Relaxed structures from a DFT study of one NH3 molecule in organosilicate glass (SiCOH) with one methyl group to three Si (modelled as Si30C10O55H30)

They can include metastable forms, forms that only their symmetry keeps from distorting, and reference structures, such as a clean host or a free molecule. Many lattices were held, and may come from another functional. Learned potentials proposed many of the starting structures, and made any amorphous part.

A cell of the film with one added NH3 (10 C, 33 H, 1 N, 55 O and 30 Si atoms), relaxed in r2SCAN+rVV10:
129
Lattice="11.9512 -0.0943 0.067 -0.0942 12.1278 0.0674 0.0664 0.0679 11.9111" pbc="T T T"
O 2.627 5.849 0.101
Si 2.786 2.36 0.182
Si 9.557 11.708 0.295
O 3.014 10.639 0.353
O 8.792 3.581 0.596
Si 8.403 5.167 0.611
C 7.881 11.029 0.599
O 3.506 1.054 0.812
O 9.781 6.036 0.808
H 7.926 9.987 0.932
O 1.881 3.014 1.335
O 0.384 6.823 1.263
H 7.338 11.612 1.348
O 11.578 4.254 1.46
Si 2.81 11.78 1.482
O 10.557 11.489 1.575
Si 11.082 5.764 1.724
O 1.211 11.977 1.694
H 6.314 4.934 1.839
C 7.244 5.492 1.994
O 11.575 1.756 2.07
Si 0.488 3.199 2.099
H 6.991 6.554 2.062
Si 11.818 0.177 2.265
H 4.702 11.145 2.914
H 7.676 5.179 2.951
C 3.616 11.216 3.029
H 4.289 2.556 3.068
H 9.708 8.586 3.053
H 5.332 1.137 3.225
O 10.672 5.933 3.28
H 3.253 10.209 3.264
H 8.628 10.944 3.343
H 11.442 8.467 3.375
H 5.995 2.75 3.491
H 10.625 10.016 3.543
C 5.111 2.118 3.644
O 0.829 3.561 3.627
H 2.093 7.819 3.72
C 10.514 8.946 3.701
H 5.458 5.922 3.793
H 8.079 0.351 3.882
H 3.391 11.857 3.885
O 11.69 12.009 3.919
H 7.02 10.999 4.08
C 8.039 11.4 4.141
H 4.777 7.257 4.732
N 2.21 8.132 4.684
O 2.715 4.99 4.753
C 5.244 6.269 4.805
H 1.674 8.994 4.788
Si 10.582 5.646 4.871
Si 1.268 4.312 4.981
O 10.785 1.992 5.156
O 9.642 4.357 5.18
Si 11.409 0.499 5.295
O 0.138 5.423 5.34
H 6.192 6.356 5.346
H 1.724 7.443 5.257
Si 4.743 2.12 5.446
Si 10.174 8.565 5.464
Si 4.087 5.135 5.643
O 9.951 6.943 5.608
O 3.3 1.447 5.833
Si 8.727 11.053 5.817
O 8.3 2.192 5.924
O 4.729 3.669 5.934
Si 9.736 2.935 5.955
O 8.887 9.431 6.029
O 10.225 11.665 6.038
O 0.803 0.666 6.119
O 1.384 3.252 6.196
O 5.859 1.288 6.276
H 4.27 9.056 6.291
O 11.467 8.966 6.368
Si 1.902 1.762 6.58
Si 7.361 1.243 6.863
O 7.774 11.82 6.904
H 4.291 10.664 7.03
O 3.664 5.702 7.092
C 4.402 9.593 7.236
O 10.24 3.142 7.473
H 5.416 9.421 7.608
Si 0.034 9.161 7.819
O 1.645 9.209 7.767
O 1.252 5.991 8.112
H 5.866 6.677 8.061
O 2.062 1.687 8.189
H 7.629 6.549 8.226
O 7.432 1.837 8.348
Si 2.843 6.021 8.415
Si 3.127 9.047 8.427
O 11.408 10.382 8.62
O 11.454 7.789 8.73
C 6.695 6.723 8.771
Si 10.676 3.656 8.939
O 3.279 7.494 8.918
H 5.058 0.538 8.983
O 10.744 5.275 8.951
Si 0.008 6.412 9.072
H 4.137 2.015 9.246
H 6.737 7.735 9.186
O 0.209 3.23 9.252
Si 1.086 1.896 9.471
O 6.376 3.989 9.495
O 0.062 0.662 9.59
C 4.972 1.424 9.622
Si 6.54 2.37 9.608
O 3.176 4.956 9.587
O 3.188 9.904 9.808
O 9.623 3.146 10.029
Si 11.602 11.145 10.027
Si 6.526 5.49 10.117
H 4.736 1.072 10.629
O 0.522 6.433 10.606
O 1.959 2.007 10.815
O 0.859 10.597 10.812
O 10.254 11.039 10.9
O 7.413 2.07 10.952
Si 3.752 5.076 11.103
O 7.827 5.614 11.085
O 5.208 5.768 11.069
Si 2.273 9.899 11.138
Si 8.916 2.529 11.344
H 7.372 11.129 11.579
O 3.923 3.568 11.684
O 1.978 8.409 11.677
O 9.717 1.247 11.871
Si 1.419 6.917 11.86

A cell of the film with one added NH3 (10 C, 33 H, 1 N, 55 O and 30 Si atoms), relaxed in r2SCAN+rVV10:
129
Lattice="11.9512 -0.0943 0.067 -0.0942 12.1278 0.0674 0.0664 0.0679 11.9111" pbc="T T T"
O 2.631 5.846 0.137
Si 2.778 2.346 0.193
Si 9.538 11.705 0.296
O 2.999 10.617 0.414
H 5.32 7.661 0.495
O 8.795 3.577 0.613
Si 8.39 5.16 0.645
C 7.853 11.041 0.577
O 3.495 1.042 0.837
O 9.763 6.04 0.834
H 4.891 9.179 0.913
H 7.863 9.998 0.91
O 1.842 2.996 1.319
O 0.367 6.819 1.28
N 5.244 8.299 1.289
H 7.312 11.632 1.321
O 11.557 4.258 1.482
Si 2.761 11.788 1.511
O 10.513 11.5 1.597
Si 11.063 5.768 1.749
O 1.159 12.007 1.653
H 6.311 4.9 1.882
H 4.484 7.923 1.857
C 7.236 5.468 2.034
O 11.535 1.774 2.111
Si 0.47 3.204 2.115
H 6.977 6.53 2.108
Si 11.779 0.191 2.272
H 4.332 2.51 3.048
H 7.681 5.147 2.983
H 4.556 11.032 3.026
H 9.759 8.583 3.074
C 3.481 11.226 3.101
H 5.341 1.071 3.246
O 10.654 5.937 3.304
H 11.492 8.467 3.416
H 2.993 10.278 3.361
H 8.658 10.938 3.36
H 6.04 2.676 3.473
C 5.141 2.068 3.639
O 0.862 3.58 3.628
H 10.672 10.013 3.573
C 10.558 8.944 3.73
H 5.493 5.981 3.835
H 8.074 0.332 3.893
H 3.299 11.924 3.923
O 11.692 12.009 3.923
H 7.049 10.956 4.086
C 8.057 11.383 4.154
O 2.729 5.024 4.773
C 5.248 6.31 4.847
H 4.793 7.302 4.768
Si 10.583 5.654 4.896
Si 1.282 4.336 4.987
O 10.804 2.004 5.158
O 9.644 4.364 5.211
Si 11.422 0.509 5.298
O 0.141 5.429 5.35
Si 4.768 2.118 5.438
H 6.186 6.408 5.404
Si 10.207 8.568 5.491
O 9.96 6.95 5.639
Si 4.101 5.14 5.66
O 3.32 1.465 5.839
Si 8.748 11.056 5.834
O 8.32 2.186 5.933
O 4.768 3.678 5.892
Si 9.752 2.934 5.968
O 0.825 0.678 6.107
O 8.925 9.438 6.06
O 10.24 11.685 6.056
O 1.406 3.268 6.197
O 5.875 1.292 6.286
H 4.451 9.003 6.409
O 11.506 8.954 6.392
Si 1.917 1.777 6.577
Si 7.378 1.244 6.873
O 7.789 11.82 6.92
H 4.281 10.646 7.045
O 3.696 5.668 7.13
C 4.454 9.6 7.325
O 10.258 3.124 7.489
Si 0.069 9.153 7.841
O 1.683 9.209 7.811
H 5.451 9.53 7.771
O 1.274 5.976 8.135
H 5.867 6.709 8.101
O 2.065 1.692 8.185
H 7.63 6.576 8.269
O 7.44 1.849 8.356
Si 2.861 6.001 8.442
Si 3.153 9.034 8.484
O 11.43 10.371 8.639
C 6.694 6.744 8.814
O 11.491 7.784 8.761
O 3.308 7.474 8.946
H 5.076 0.532 9.004
Si 10.685 3.652 8.952
O 10.758 5.271 8.951
Si 0.026 6.398 9.09
H 4.143 2.01 9.226
H 6.739 7.75 9.244
O 0.216 3.226 9.275
Si 1.095 1.89 9.473
O 6.368 4 9.498
O 0.071 0.657 9.595
C 4.977 1.43 9.624
Si 6.542 2.38 9.612
O 3.181 4.94 9.622
O 3.219 9.88 9.872
O 9.624 3.157 10.041
Si 11.613 11.142 10.042
Si 6.524 5.491 10.141
H 4.731 1.097 10.634
O 0.531 6.398 10.628
O 1.988 1.989 10.805
O 0.875 10.603 10.828
O 10.265 11.033 10.916
O 7.41 2.087 10.96
Si 3.748 5.065 11.138
O 7.816 5.608 11.116
O 5.205 5.765 11.1
Si 2.27 9.887 11.178
Si 8.916 2.535 11.354
H 7.356 11.157 11.55
O 3.923 3.559 11.723
O 1.957 8.396 11.697
O 9.713 1.244 11.863
Si 1.41 6.901 11.887

A cell of the film with one added NH3 (10 C, 33 H, 1 N, 55 O and 30 Si atoms), relaxed in r2SCAN+rVV10:
129
Lattice="11.9512 -0.0943 0.067 -0.0942 12.1278 0.0674 0.0664 0.0679 11.9111" pbc="T T T"
O 2.62 5.842 0.101
Si 2.765 2.344 0.196
Si 9.566 11.718 0.303
O 2.997 10.594 0.445
O 8.763 3.569 0.612
Si 8.38 5.157 0.604
C 7.886 11.041 0.589
O 3.485 1.036 0.827
O 9.758 6.026 0.804
H 7.935 10.004 0.94
O 1.848 2.998 1.338
O 0.36 6.805 1.269
H 7.337 11.631 1.327
O 11.544 4.244 1.478
Si 2.786 11.778 1.528
O 10.547 11.494 1.596
Si 11.052 5.758 1.731
O 1.189 11.995 1.723
H 6.282 4.943 1.827
C 7.21 5.504 1.974
H 6.957 6.568 2.018
O 11.548 1.766 2.125
Si 0.469 3.205 2.122
Si 11.797 0.186 2.298
H 7.643 5.213 2.938
H 9.801 8.59 3.042
H 4.632 11.109 3.019
H 4.315 2.597 3.056
C 3.551 11.255 3.11
H 5.328 1.159 3.239
O 10.625 5.936 3.282
H 8.728 10.982 3.314
H 11.525 8.457 3.414
H 3.109 10.29 3.383
H 6.02 2.761 3.498
H 10.719 10.014 3.547
C 5.122 2.148 3.647
O 0.843 3.597 3.636
C 10.592 8.948 3.709
H 8.186 0.4 3.833
H 5.474 5.941 3.814
H 3.351 11.952 3.928
H 7.099 11.065 3.998
O 11.661 12.012 3.95
C 8.122 11.448 4.092
H 4.769 7.305 4.68
O 2.697 5.059 4.774
C 5.227 6.319 4.808
Si 10.553 5.669 4.877
Si 1.255 4.365 4.99
O 10.768 2.023 5.154
O 9.613 4.385 5.208
Si 11.401 0.535 5.316
O 0.109 5.457 5.34
Si 4.734 2.169 5.444
H 6.161 6.44 5.367
Si 10.205 8.586 5.465
O 9.931 6.974 5.611
Si 4.071 5.185 5.655
O 3.285 1.507 5.823
Si 8.745 11.09 5.789
O 8.283 2.212 5.93
O 4.723 3.721 5.924
Si 9.718 2.955 5.966
O 8.908 9.465 5.995
O 0.798 0.718 6.128
O 10.222 11.715 6.093
O 1.377 3.307 6.209
O 5.834 1.334 6.291
O 11.482 8.974 6.392
H 4.603 8.89 6.527
Si 1.895 1.817 6.584
O 7.737 11.826 6.847
Si 7.341 1.255 6.855
H 4.321 10.572 7.017
O 3.675 5.759 7.11
C 4.505 9.557 7.389
O 10.223 3.136 7.488
Si 0.08 9.153 7.831
O 1.693 9.194 7.775
H 5.457 9.563 7.934
H 5.837 6.528 8.02
O 1.257 5.966 8.129
O 2.066 1.731 8.191
H 7.601 6.464 8.21
H 8.1 9.294 8.282
O 7.433 1.797 8.36
Si 2.843 6.015 8.444
Si 3.149 9.03 8.498
C 6.654 6.629 8.738
O 11.487 7.787 8.747
O 11.464 10.369 8.652
Si 10.662 3.662 8.948
O 10.732 5.281 8.941
O 3.26 7.476 8.998
H 8.187 10.725 9.033
H 5.177 0.355 9.147
Si 0.011 6.397 9.08
H 6.655 7.654 9.122
H 4.171 1.807 9.172
N 7.938 9.748 9.181
O 0.196 3.24 9.267
Si 1.083 1.911 9.473
O 6.344 3.917 9.533
O 0.062 0.672 9.57
Si 6.54 2.303 9.634
O 3.183 4.925 9.591
C 5.005 1.305 9.666
H 8.647 9.377 9.812
O 3.176 9.907 9.866
O 9.61 3.161 10.044
Si 11.63 11.158 10.045
Si 6.507 5.435 10.116
O 0.507 6.394 10.62
H 4.721 1.059 10.69
O 1.953 1.996 10.819
O 0.876 10.651 10.87
O 10.272 11.046 10.911
O 7.435 2.012 10.964
Si 3.743 5.055 11.114
O 7.82 5.584 11.065
O 5.205 5.734 11.083
Si 2.262 9.897 11.195
Si 8.921 2.521 11.357
H 7.382 11.113 11.565
O 3.906 3.55 11.706
O 1.925 8.399 11.681
O 9.755 1.257 11.878
Si 1.399 6.898 11.87

A cell of the film with one added NH3 (10 C, 33 H, 1 N, 55 O and 30 Si atoms), relaxed in r2SCAN+rVV10:
129
Lattice="11.9512 -0.0943 0.067 -0.0942 12.1278 0.0674 0.0664 0.0679 11.9111" pbc="T T T"
O 2.63 5.852 0.104
Si 2.781 2.359 0.201
Si 9.574 11.748 0.329
O 3.006 10.639 0.378
O 8.758 3.59 0.603
Si 8.387 5.181 0.606
C 7.873 11.156 0.679
O 3.508 1.056 0.836
O 9.774 6.035 0.81
H 7.847 10.088 0.917
O 1.873 3.018 1.348
O 0.375 6.811 1.271
O 11.558 4.245 1.477
H 7.439 11.71 1.516
Si 2.808 11.784 1.503
O 10.569 11.498 1.604
Si 11.069 5.76 1.733
O 1.213 11.989 1.72
H 6.292 4.972 1.833
C 7.227 5.523 1.986
H 6.983 6.588 2.045
O 11.577 1.762 2.12
Si 0.486 3.207 2.122
Si 11.825 0.184 2.302
H 7.658 5.215 2.944
H 4.674 11.092 2.957
H 4.276 2.589 3.091
H 9.769 8.584 3.05
C 3.592 11.214 3.06
H 5.298 1.153 3.237
O 10.65 5.93 3.287
H 3.169 10.231 3.3
H 11.495 8.461 3.417
H 8.692 10.969 3.361
H 5.989 2.755 3.5
O 0.843 3.585 3.642
H 10.68 10.012 3.561
C 5.096 2.137 3.66
C 10.559 8.943 3.718
H 5.506 5.901 3.838
H 8.149 0.383 3.886
H 3.386 11.877 3.905
O 11.694 12.006 3.954
H 7.068 11.042 4.059
C 8.09 11.432 4.144
H 4.803 7.269 4.701
O 2.722 5.017 4.767
C 5.253 6.279 4.83
Si 10.574 5.656 4.881
Si 1.271 4.344 4.995
O 10.786 2.002 5.162
O 9.638 4.366 5.204
Si 11.416 0.514 5.323
O 0.131 5.442 5.347
H 6.181 6.394 5.399
Si 4.741 2.14 5.464
Si 10.186 8.57 5.476
O 9.94 6.952 5.615
Si 4.084 5.15 5.666
Si 8.746 11.067 5.826
O 3.302 1.47 5.865
O 8.306 2.198 5.946
Si 9.743 2.942 5.972
O 4.737 3.689 5.953
O 8.898 9.446 6.024
O 0.807 0.694 6.145
O 10.232 11.69 6.084
O 1.393 3.283 6.212
O 5.862 1.302 6.283
H 4.279 8.988 6.327
O 11.467 8.968 6.392
Si 1.902 1.794 6.606
Si 7.361 1.251 6.873
O 7.767 11.82 6.905
H 4.31 10.611 7.032
O 3.657 5.728 7.108
C 4.399 9.543 7.263
O 10.252 3.133 7.49
H 5.401 9.354 7.66
Si 0.028 9.16 7.842
O 1.638 9.227 7.809
H 5.849 6.503 7.999
O 1.24 5.969 8.127
O 2.056 1.717 8.215
H 7.611 6.367 8.153
O 7.426 1.81 8.371
Si 2.827 6.014 8.435
Si 3.117 9.037 8.463
C 6.686 6.606 8.694
O 11.382 10.371 8.652
H 7.146 10.718 8.711
O 11.456 7.784 8.751
H 5.074 0.47 9.027
Si 10.667 3.659 8.958
O 10.731 5.276 8.964
O 3.244 7.485 8.961
H 6.745 7.654 9.011
Si 0.001 6.404 9.088
H 4.145 1.941 9.284
O 0.193 3.232 9.297
N 6.94 10.026 9.431
Si 1.076 1.9 9.497
O 0.055 0.66 9.595
Si 6.544 2.318 9.65
O 6.363 3.931 9.564
O 3.172 4.937 9.593
C 4.983 1.356 9.666
O 3.195 9.905 9.839
O 9.595 3.159 10.035
H 7.772 9.964 10.016
H 6.185 10.393 10.008
Si 11.59 11.147 10.048
Si 6.52 5.464 10.11
O 0.518 6.42 10.62
H 4.743 1.008 10.673
O 1.954 1.991 10.839
O 0.854 10.607 10.83
O 10.238 11.051 10.93
O 7.439 2.002 10.977
Si 3.75 5.072 11.108
O 7.821 5.628 11.076
O 5.206 5.765 11.063
Si 2.264 9.9 11.161
Si 8.922 2.531 11.362
O 3.918 3.565 11.697
O 1.957 8.41 11.69
H 7.309 11.404 11.716
O 9.779 1.285 11.893
Si 1.413 6.912 11.873

A cell of the film with one added NH3 (10 C, 33 H, 1 N, 55 O and 30 Si atoms), relaxed in r2SCAN+rVV10:
129
Lattice="11.9512 -0.0943 0.067 -0.0942 12.1278 0.0674 0.0664 0.0679 11.9111" pbc="T T T"
O 2.639 5.896 0.115
Si 2.782 2.404 0.21
Si 9.538 11.645 0.281
O 3.04 10.63 0.448
O 8.836 3.569 0.547
H 8.273 9.612 0.548
C 8 10.674 0.539
H 6.639 0.686 0.61
Si 8.43 5.146 0.614
O 3.493 1.072 0.796
O 9.785 6.044 0.838
O 0.381 6.882 1.265
H 6.116 1.989 1.397
O 1.902 3.044 1.387
N 6.739 1.189 1.489
O 11.613 4.311 1.51
H 7.478 10.907 1.465
Si 2.771 11.826 1.506
O 10.513 11.557 1.594
O 1.166 12.034 1.637
H 6.332 4.867 1.82
Si 11.096 5.816 1.751
C 7.264 5.413 2.005
O 11.566 1.823 2.084
Si 0.507 3.247 2.145
H 7.015 6.472 2.122
H 6.338 0.599 2.215
Si 11.791 0.238 2.256
H 7.696 5.052 2.945
H 4.671 1.526 3.11
H 9.792 8.628 3.076
H 4.566 11.244 3.114
C 3.475 11.334 3.129
H 4.027 3.146 3.34
O 10.698 6.009 3.305
H 5.778 2.865 3.443
H 11.522 8.525 3.431
H 3.07 10.344 3.369
H 8.657 10.896 3.353
H 10.691 10.066 3.581
C 4.795 2.442 3.683
O 0.881 3.601 3.67
C 10.582 8.996 3.738
O 11.804 -0.063 3.843
H 8.109 0.324 3.817
H 5.591 5.704 3.9
H 3.188 12.008 3.941
H 7.042 10.979 4.076
C 8.061 11.383 4.126
H 4.921 7.164 4.626
O 2.748 5.021 4.858
Si 10.606 5.705 4.892
C 5.332 6.175 4.85
Si 1.287 4.352 5.037
O 10.82 2.053 5.141
O 9.653 4.418 5.169
Si 11.419 0.552 5.285
O 0.151 5.459 5.371
H 6.253 6.304 5.428
Si 4.678 2.209 5.497
Si 10.228 8.617 5.499
O 9.984 6.998 5.642
Si 4.112 5.16 5.757
Si 8.741 11.09 5.812
O 3.294 1.457 5.928
O 8.328 2.232 5.852
Si 9.754 2.987 5.927
O 10.226 11.729 6.027
O 0.797 0.696 6.131
O 5.885 1.313 6.099
O 8.934 9.476 6.063
O 1.385 3.282 6.247
O 4.697 3.693 6.166
O 11.526 9.012 6.396
H 4.52 8.865 6.476
Si 1.88 1.786 6.632
Si 7.357 1.3 6.767
O 7.772 11.877 6.874
H 4.306 10.558 6.952
O 3.716 5.865 7.15
C 4.496 9.547 7.332
O 10.237 3.193 7.453
Si 0.106 9.201 7.84
O 1.721 9.244 7.805
H 5.484 9.541 7.799
O 1.277 6.001 8.146
O 2.026 1.69 8.236
O 7.366 1.945 8.231
H 5.884 6.925 8.168
H 7.649 6.824 8.34
Si 2.858 6.067 8.478
Si 3.178 9.065 8.509
O 11.501 10.435 8.635
H 4.856 0.887 8.732
O 11.514 7.832 8.753
Si 10.668 3.695 8.925
C 6.706 6.937 8.888
O 10.74 5.318 8.95
Si 0.021 6.436 9.088
O 3.264 7.524 9.05
O 0.208 3.29 9.242
H 4.067 2.36 9.284
O 6.407 4.158 9.376
H 6.722 7.915 9.379
C 4.886 1.672 9.494
Si 1.058 1.951 9.509
Si 6.504 2.532 9.482
O 3.209 4.969 9.615
O 11.971 0.638 9.72
O 3.267 9.953 9.87
O 9.63 3.131 9.999
Si 11.656 11.191 10.049
Si 6.548 5.599 10.13
H 4.703 1.192 10.459
O 0.523 6.437 10.626
O 1.937 2.096 10.846
O 7.351 2.197 10.831
O 0.954 10.709 10.82
O 10.325 10.993 10.922
Si 3.771 5.112 11.137
O 7.849 5.641 11.101
O 5.231 5.797 11.105
Si 2.319 9.943 11.179
Si 8.872 2.519 11.294
H 7.379 10.889 11.61
O 3.938 3.607 11.734
O 1.96 8.45 11.661
O 9.562 1.159 11.776
Si 1.42 6.955 11.868

A cell of the film with one added NH3 (10 C, 33 H, 1 N, 55 O and 30 Si atoms), relaxed in r2SCAN+rVV10:
129
Lattice="11.9512 -0.0943 0.067 -0.0942 12.1278 0.0674 0.0664 0.0679 11.9111" pbc="T T T"
O 2.623 5.896 0.107
Si 2.784 2.403 0.203
Si 9.543 11.639 0.279
O 3.04 10.633 0.447
O 8.83 3.567 0.549
C 8.015 10.654 0.546
H 6.648 0.635 0.642
Si 8.422 5.142 0.614
H 8.305 9.597 0.575
O 3.502 1.076 0.792
O 9.778 6.042 0.834
O 0.372 6.884 1.267
H 6.097 1.966 1.363
O 1.893 3.038 1.374
N 6.749 1.193 1.486
O 11.609 4.311 1.507
H 7.479 10.891 1.463
Si 2.78 11.831 1.505
O 10.529 11.549 1.583
O 1.177 12.043 1.644
Si 11.088 5.815 1.748
H 6.325 4.879 1.832
C 7.264 5.414 2.012
O 11.56 1.822 2.081
Si 0.503 3.245 2.138
H 7.029 6.476 2.131
Si 11.796 0.238 2.254
H 6.386 0.635 2.255
H 7.699 5.047 2.949
H 4.694 1.54 3.099
H 9.773 8.631 3.079
C 3.495 11.345 3.126
H 4.588 11.286 3.11
H 4.028 3.149 3.336
O 10.685 6.007 3.302
H 5.782 2.893 3.441
H 11.506 8.528 3.417
H 3.117 10.343 3.363
H 8.639 10.892 3.355
H 10.676 10.069 3.576
C 4.805 2.454 3.678
O 0.885 3.599 3.66
C 10.57 8.999 3.734
O 11.799 -0.065 3.84
H 8.129 0.333 3.825
H 5.622 5.731 3.93
H 3.188 12.01 3.937
H 7.031 11.01 4.09
C 8.06 11.391 4.132
H 4.933 7.182 4.66
O 2.757 5.019 4.841
Si 10.61 5.706 4.89
C 5.34 6.189 4.88
Si 1.293 4.355 5.024
O 10.823 2.054 5.143
O 9.662 4.419 5.178
Si 11.421 0.552 5.283
O 0.162 5.467 5.354
Si 4.684 2.214 5.491
H 6.247 6.312 5.48
Si 10.228 8.619 5.497
O 9.991 7 5.643
Si 4.11 5.162 5.756
Si 8.744 11.092 5.817
O 3.298 1.462 5.917
O 8.331 2.234 5.853
Si 9.758 2.987 5.932
O 10.23 11.73 6.029
O 0.804 0.698 6.123
O 5.888 1.314 6.093
O 8.934 9.478 6.065
O 1.39 3.288 6.237
O 4.698 3.696 6.165
O 11.528 9.018 6.389
H 4.503 8.86 6.471
Si 1.884 1.791 6.622
Si 7.358 1.302 6.766
O 7.776 11.88 6.879
H 4.303 10.551 6.96
O 3.692 5.858 7.147
C 4.489 9.537 7.331
O 10.237 3.186 7.46
Si 0.102 9.198 7.835
O 1.717 9.226 7.806
H 5.481 9.521 7.791
O 2.029 1.698 8.227
O 7.362 1.952 8.228
O 1.261 6.006 8.151
H 5.88 6.913 8.162
H 7.644 6.811 8.337
Si 2.842 6.061 8.479
Si 3.174 9.055 8.511
O 11.509 10.438 8.63
H 4.863 0.873 8.732
O 11.492 7.833 8.745
Si 10.667 3.692 8.931
C 6.701 6.929 8.883
O 10.728 5.315 8.957
Si 0.003 6.441 9.089
O 3.261 7.514 9.054
O 0.21 3.295 9.246
H 4.064 2.341 9.28
O 6.392 4.154 9.382
H 6.718 7.91 9.367
C 4.886 1.66 9.493
Si 1.063 1.955 9.502
Si 6.499 2.53 9.483
O 3.194 4.96 9.612
O 11.975 0.642 9.711
O 3.26 9.947 9.869
O 9.633 3.122 10.007
Si 11.658 11.195 10.043
Si 6.535 5.598 10.131
H 4.705 1.179 10.459
O 0.503 6.451 10.628
O 1.946 2.09 10.836
O 7.348 2.195 10.829
O 0.952 10.717 10.823
O 10.324 10.997 10.912
Si 3.759 5.114 11.132
O 7.834 5.637 11.105
O 5.215 5.806 11.098
Si 2.315 9.945 11.181
Si 8.867 2.513 11.3
H 7.4 10.842 11.607
O 3.936 3.611 11.732
O 1.951 8.454 11.665
O 9.557 1.153 11.783
Si 1.408 6.959 11.868

A cell of the film (10 C, 30 H, 55 O and 30 Si atoms), relaxed in r2SCAN+rVV10:
125
Lattice="11.9512 -0.0943 0.067 -0.0942 12.1278 0.0674 0.0664 0.0679 11.9111" pbc="T T T"
O 2.628 5.848 0.131
Si 2.78 2.351 0.199
Si 9.562 11.72 0.288
O 3.005 10.612 0.415
O 8.8 3.575 0.618
Si 8.398 5.157 0.639
C 7.878 11.055 0.574
O 3.498 1.041 0.827
O 9.766 6.04 0.834
H 7.916 10.015 0.914
O 1.863 2.999 1.344
O 0.368 6.83 1.272
H 7.332 11.643 1.317
O 11.573 4.264 1.476
Si 2.776 11.783 1.509
O 10.529 11.51 1.595
Si 11.072 5.772 1.744
O 1.175 12.005 1.671
H 6.312 4.891 1.869
C 7.234 5.462 2.025
O 11.549 1.78 2.109
Si 0.481 3.211 2.12
H 6.968 6.521 2.095
Si 11.794 0.198 2.278
H 4.34 2.503 3.043
H 7.673 5.153 2.98
H 4.582 11.066 3.027
H 9.786 8.58 3.058
C 3.503 11.235 3.101
H 5.352 1.069 3.257
O 10.659 5.939 3.298
H 11.515 8.479 3.418
H 3.035 10.277 3.357
H 8.671 10.951 3.353
H 6.044 2.677 3.48
C 5.147 2.068 3.643
O 0.85 3.59 3.639
H 10.68 10.02 3.56
C 10.574 8.951 3.722
H 5.452 5.976 3.81
H 8.13 0.365 3.882
H 3.305 11.93 3.921
O 11.69 12.02 3.93
H 7.058 11.022 4.077
C 8.08 11.415 4.144
H 4.775 7.309 4.745
O 2.718 5.038 4.777
C 5.233 6.318 4.824
Si 10.576 5.661 4.891
Si 1.273 4.349 4.995
O 10.795 2.014 5.158
O 9.634 4.374 5.205
Si 11.422 0.523 5.304
Si 4.765 2.129 5.439
O 0.13 5.439 5.357
H 6.181 6.415 5.362
Si 10.209 8.577 5.481
O 9.95 6.961 5.624
Si 4.095 5.152 5.654
O 3.315 1.482 5.842
Si 8.753 11.07 5.828
O 8.31 2.196 5.934
O 4.769 3.692 5.879
Si 9.742 2.945 5.966
O 8.922 9.45 6.037
O 0.821 0.697 6.117
O 10.243 11.695 6.066
O 1.402 3.285 6.207
O 5.868 1.304 6.295
H 4.47 8.991 6.409
O 11.503 8.961 6.388
Si 1.915 1.795 6.586
Si 7.372 1.25 6.875
O 7.782 11.825 6.908
H 4.29 10.641 7.024
O 3.702 5.677 7.127
C 4.465 9.6 7.318
O 10.248 3.137 7.486
Si 0.078 9.161 7.832
O 1.691 9.216 7.792
H 5.459 9.539 7.771
O 1.278 5.982 8.128
H 5.873 6.688 8.092
O 2.07 1.713 8.195
H 7.636 6.559 8.265
O 7.443 1.839 8.362
Si 2.865 6.008 8.44
Si 3.159 9.041 8.475
O 11.444 10.38 8.632
C 6.698 6.73 8.807
O 11.502 7.795 8.757
Si 10.681 3.667 8.946
O 10.758 5.285 8.937
O 3.308 7.482 8.94
H 5.054 0.55 8.984
Si 0.031 6.406 9.083
H 6.739 7.739 9.23
H 4.141 2.026 9.28
O 0.21 3.238 9.271
Si 1.091 1.905 9.477
O 6.375 3.991 9.507
O 0.07 0.669 9.585
C 4.978 1.427 9.637
Si 6.547 2.372 9.62
O 3.183 4.946 9.617
O 3.221 9.893 9.858
O 9.619 3.18 10.039
Si 11.626 11.151 10.034
Si 6.523 5.487 10.143
H 4.754 1.063 10.642
O 0.529 6.398 10.622
O 1.967 2.006 10.82
O 0.89 10.623 10.823
O 10.28 11.035 10.912
O 7.423 2.076 10.964
Si 3.751 5.07 11.136
O 7.821 5.605 11.113
O 5.208 5.761 11.1
Si 2.281 9.894 11.172
Si 8.927 2.54 11.35
H 7.377 11.152 11.55
O 3.922 3.562 11.718
O 1.957 8.4 11.675
O 9.742 1.256 11.848
Si 1.412 6.906 11.878
